Relaxed structures: P63/mmc WB2(0001) on Fm-3m Cu(100)

5 cells of WB2(0001) on 6 of Cu(100), with [1-100] along [011]; the film is strained by +0.8% and −3.0% in the plane and +0.8% along its normal. The learned potential PET-MAD placed the film on the substrate, for up to three pairs of terminations. DFT then relaxed up to 6 Å on each side of the interface, with the rest of the substrate held and the rest of the film rigid, and the same atoms of each slab alone.

The interface (40 B, 42 Cu and 20 W atoms), relaxed in r2SCAN+rVV10:
102
Lattice="-5.0479 0 0 -2.5239 -7.5718 0 0 0 38.4" pbc="T T F"
Cu -5.048 -5.049 6.671
Cu -2.524 -5.049 6.671
Cu -5.048 -2.525 6.671
Cu -2.524 -2.525 6.671
Cu -5.048 -0.001 6.671
Cu -2.524 -0.001 6.671
Cu -6.311 -6.311 8.389
Cu -3.787 -6.311 8.389
Cu -3.787 -3.787 8.389
Cu -1.263 -3.787 8.389
Cu -3.787 -1.263 8.389
Cu -1.263 -1.263 8.389
Cu -5.047 -7.571 10.166
Cu -2.523 -7.571 10.166
Cu -5.047 -5.047 10.166
Cu -2.523 -5.047 10.166
Cu -5.047 -2.523 10.166
Cu -2.523 -2.523 10.166
Cu -6.31 -6.31 11.92
Cu -3.786 -6.31 11.92
Cu -3.786 -3.786 11.92
Cu -1.262 -3.786 11.92
Cu -3.786 -1.262 11.92
Cu -1.262 -1.262 11.92
Cu -5.057 -7.571 13.699
Cu -5.051 -5.042 13.704
Cu -2.517 -5.047 13.706
Cu -5.042 -2.526 13.707
Cu -2.527 -2.529 13.702
Cu -5.038 -0.001 13.706
Cu -3.79 -6.306 15.448
Cu -1.267 -1.265 15.448
Cu -6.301 -6.312 15.507
Cu -6.307 -3.791 15.489
Cu -3.782 -3.78 15.488
Cu -3.777 -1.261 15.505
Cu -0.048 0.001 17.237
Cu -2.548 -5.076 17.256
Cu -5.016 -5.035 17.27
Cu -5.069 -2.493 17.255
Cu -2.492 -2.537 17.271
Cu -2.466 -0.001 17.269
W -3.804 -6.104 19.402
W -6.331 -4.477 19.417
W -3.808 -3.105 19.415
W -1.279 -1.479 19.404
W -3.808 -0.004 19.428
B -2.074 -6.053 20.928
B -4.606 -4.567 20.944
B -2.084 -3.018 20.944
B -4.597 -1.532 20.929
B -2.083 -0.008 20.95
B -3.784 -6.068 21.56
B -6.313 -4.542 21.56
B -3.788 -3.039 21.56
B -1.26 -1.516 21.56
B -3.788 -0.005 21.56
W -2.082 -6.061 23.183
W -4.604 -4.549 23.178
W -2.08 -3.031 23.18
W -4.606 -1.52 23.183
W -2.078 -0.004 23.177
B -5.448 -6.064 24.807
B -3.757 -6.063 24.807
B -6.281 -4.549 24.807
B -2.924 -4.549 24.807
B -5.448 -3.035 24.807
B -3.757 -3.035 24.807
B -2.924 -1.52 24.807
B -1.233 -1.52 24.807
B -3.757 -0.006 24.807
B -0.4 -0.006 24.807
W -2.082 -6.064 26.425
W -4.606 -4.549 26.425
W -2.082 -3.035 26.425
W -4.606 -1.52 26.425
W -2.082 -0.006 26.425
B -3.782 -6.065 27.987
B -6.306 -4.551 27.987
B -3.782 -3.037 27.987
B -1.258 -1.522 27.987
B -3.782 -0.008 27.987
B -2.078 -6.064 28.634
B -4.602 -4.549 28.634
B -2.078 -3.035 28.634
B -4.602 -1.52 28.634
B -2.078 -0.006 28.634
W -3.78 -6.062 30.229
W -6.304 -4.547 30.229
W -3.78 -3.033 30.229
W -1.256 -1.519 30.229
W -3.78 -0.004 30.229
B -5.464 -6.063 31.82
B -2.109 -6.063 31.829
B -4.633 -4.549 31.829
B -2.94 -4.549 31.82
B -5.464 -3.034 31.82
B -2.109 -3.034 31.829
B -4.633 -1.52 31.829
B -2.94 -1.52 31.82
B -2.109 -0.006 31.829
B -0.416 -0.006 31.82

The strained slab of P63/mmc WB2(0001) alone (40 B and 20 W atoms), relaxed in r2SCAN+rVV10:
60
Lattice="-5.0479 0 0 -2.5239 -7.5718 0 0 0 25.6" pbc="T T F"
W -3.781 -6.061 6.588
W -6.305 -4.546 6.587
W -3.781 -3.032 6.588
W -1.257 -1.517 6.588
W -3.781 -0.003 6.587
B -2.076 -6.06 8.086
B -4.6 -4.546 8.086
B -2.076 -3.031 8.086
B -4.6 -1.517 8.086
B -2.076 -0.003 8.086
B -3.771 -6.058 8.711
B -6.295 -4.543 8.711
B -3.771 -3.029 8.711
B -1.247 -1.514 8.711
B -3.771 0 8.711
W -2.076 -6.058 10.335
W -4.6 -4.543 10.335
W -2.076 -3.029 10.335
W -4.6 -1.515 10.335
W -2.076 0 10.335
B -5.443 -6.062 11.955
B -3.752 -6.062 11.955
B -6.276 -4.547 11.955
B -2.919 -4.547 11.955
B -5.443 -3.033 11.955
B -3.752 -3.033 11.955
B -2.919 -1.519 11.955
B -1.228 -1.518 11.955
B -3.752 -0.004 11.955
B -0.395 -0.004 11.955
W -2.077 -6.062 13.572
W -4.601 -4.547 13.572
W -2.077 -3.033 13.572
W -4.601 -1.519 13.572
W -2.077 -0.004 13.572
B -3.777 -6.064 15.135
B -6.301 -4.549 15.135
B -3.777 -3.035 15.135
B -1.253 -1.52 15.135
B -3.777 -0.006 15.135
B -2.073 -6.062 15.781
B -4.597 -4.547 15.781
B -2.073 -3.033 15.781
B -4.597 -1.519 15.781
B -2.073 -0.004 15.781
W -3.775 -6.06 17.377
W -6.299 -4.546 17.377
W -3.775 -3.031 17.377
W -1.251 -1.517 17.377
W -3.775 -0.003 17.377
B -5.459 -6.061 18.968
B -2.104 -6.061 18.977
B -4.628 -4.547 18.977
B -2.935 -4.547 18.968
B -5.459 -3.033 18.968
B -2.104 -3.033 18.977
B -4.628 -1.518 18.977
B -2.935 -1.518 18.968
B -2.104 -0.004 18.977
B -0.411 -0.004 18.968

The interface (40 B, 42 Cu and 20 W atoms), relaxed in r2SCAN+rVV10:
102
Lattice="-5.0479 0 0 -2.5239 -7.5718 0 0 0 38.4" pbc="T T F"
Cu -5.048 -5.049 6.767
Cu -2.524 -5.049 6.767
Cu -5.048 -2.525 6.767
Cu -2.524 -2.525 6.767
Cu -5.048 -0.001 6.767
Cu -2.524 -0.001 6.767
Cu -6.311 -6.311 8.486
Cu -3.787 -6.311 8.486
Cu -3.787 -3.787 8.486
Cu -1.263 -3.787 8.486
Cu -3.787 -1.263 8.486
Cu -1.263 -1.263 8.486
Cu -5.047 -7.571 10.263
Cu -2.523 -7.571 10.263
Cu -5.047 -5.047 10.263
Cu -2.523 -5.047 10.263
Cu -5.047 -2.523 10.263
Cu -2.523 -2.523 10.263
Cu -6.31 -6.31 12.017
Cu -3.786 -6.31 12.017
Cu -3.786 -3.786 12.017
Cu -1.262 -3.786 12.017
Cu -3.786 -1.262 12.017
Cu -1.262 -1.262 12.017
Cu -7.568 -7.57 13.796
Cu -5.049 -5.046 13.793
Cu -2.513 -5.048 13.79
Cu -5.05 -2.521 13.795
Cu -2.518 -2.526 13.793
Cu -2.524 0 13.796
Cu -6.303 -6.306 15.588
Cu -3.778 -6.299 15.572
Cu -6.301 -3.786 15.589
Cu -3.775 -3.791 15.566
Cu -3.785 -1.268 15.578
Cu -1.262 -1.258 15.583
Cu -5.047 -7.547 17.357
Cu -5.007 -5.039 17.38
Cu -2.514 -5.047 17.368
Cu -5.03 -2.544 17.363
Cu -2.531 -2.513 17.358
Cu -0.01 -0.015 17.353
B -7.024 -6.659 19.289
B -5.315 -6.657 19.332
B -5.313 -3.633 19.309
B -1.981 -3.631 19.263
B -1.967 -0.598 19.343
B -4.482 -5.144 19.405
B -2.798 -5.143 19.419
B -4.486 -2.12 19.373
B -2.797 -2.118 19.398
B -0.271 -0.6 19.375
W -3.649 -6.661 20.981
W -6.181 -5.145 20.974
W -3.648 -3.629 20.982
W -1.131 -2.117 20.975
W -3.653 -0.601 20.978
B -5.357 -6.66 22.545
B -5.358 -3.631 22.544
B -2.832 -2.116 22.549
B -0.309 -0.603 22.548
B -2.831 -5.146 22.551
B -3.656 -6.661 23.167
B -6.176 -5.145 23.159
B -3.656 -3.631 23.168
B -1.13 -2.118 23.161
B -3.655 -0.601 23.163
W -5.35 -6.659 24.774
W -2.826 -5.145 24.774
W -5.35 -3.63 24.774
W -2.826 -2.116 24.774
W -0.302 -0.602 24.774
B -7.031 -6.66 26.392
B -3.674 -6.66 26.392
B -6.198 -5.146 26.392
B -4.507 -5.146 26.392
B -3.674 -3.631 26.392
B -1.983 -3.631 26.392
B -4.507 -2.117 26.392
B -1.151 -2.117 26.392
B -3.674 -0.603 26.392
B -1.983 -0.603 26.392
W -5.35 -6.661 27.991
W -2.826 -5.147 27.991
W -5.35 -3.632 27.991
W -2.826 -2.118 27.991
W -0.302 -0.604 27.991
B -3.651 -6.662 29.581
B -6.175 -5.147 29.581
B -3.651 -3.633 29.581
B -1.127 -2.118 29.581
B -3.651 -0.604 29.581
B -5.353 -6.661 30.224
B -2.829 -5.147 30.224
B -5.353 -3.632 30.224
B -2.829 -2.118 30.224
B -0.306 -0.604 30.224
W -3.642 -6.662 31.724
W -6.166 -5.148 31.724
W -3.642 -3.633 31.724
W -1.118 -2.119 31.724
W -3.642 -0.605 31.724

The strained slab of P63/mmc WB2(0001) alone (40 B and 20 W atoms), relaxed in r2SCAN+rVV10:
60
Lattice="-5.0479 0 0 -2.5239 -7.5718 0 0 0 25.6" pbc="T T F"
B -7.01 -6.659 6.596
B -5.319 -6.66 6.608
B -4.486 -5.145 6.596
B -2.795 -5.146 6.608
B -5.319 -3.631 6.608
B -1.962 -3.631 6.596
B -4.486 -2.116 6.596
B -2.795 -2.117 6.608
B -1.962 -0.602 6.596
B -0.271 -0.602 6.608
W -3.649 -6.659 8.225
W -6.173 -5.145 8.225
W -3.649 -3.63 8.225
W -1.125 -2.116 8.225
W -3.649 -0.602 8.225
B -5.351 -6.661 9.814
B -2.828 -5.146 9.814
B -5.351 -3.632 9.814
B -2.828 -2.118 9.814
B -0.304 -0.603 9.814
B -3.65 -6.659 10.417
B -6.174 -5.144 10.417
B -3.65 -3.63 10.417
B -1.126 -2.116 10.417
B -3.65 -0.601 10.417
W -5.345 -6.658 12.026
W -2.821 -5.143 12.026
W -5.345 -3.629 12.026
W -2.821 -2.115 12.026
W -0.297 -0.6 12.026
B -7.026 -6.659 13.644
B -3.669 -6.659 13.644
B -6.193 -5.144 13.644
B -4.502 -5.144 13.644
B -3.669 -3.63 13.644
B -1.978 -3.63 13.644
B -4.502 -2.115 13.644
B -1.145 -2.116 13.644
B -3.669 -0.601 13.644
B -1.978 -0.601 13.644
W -5.345 -6.66 15.244
W -2.821 -5.145 15.244
W -5.345 -3.631 15.244
W -2.821 -2.117 15.244
W -0.297 -0.602 15.244
B -3.646 -6.66 16.833
B -6.17 -5.146 16.833
B -3.646 -3.631 16.833
B -1.122 -2.117 16.833
B -3.646 -0.602 16.833
B -5.348 -6.659 17.477
B -2.824 -5.145 17.477
B -5.348 -3.631 17.477
B -2.824 -2.116 17.477
B -0.3 -0.602 17.477
W -3.636 -6.661 18.977
W -6.16 -5.146 18.977
W -3.636 -3.632 18.977
W -1.112 -2.118 18.977
W -3.636 -0.603 18.977
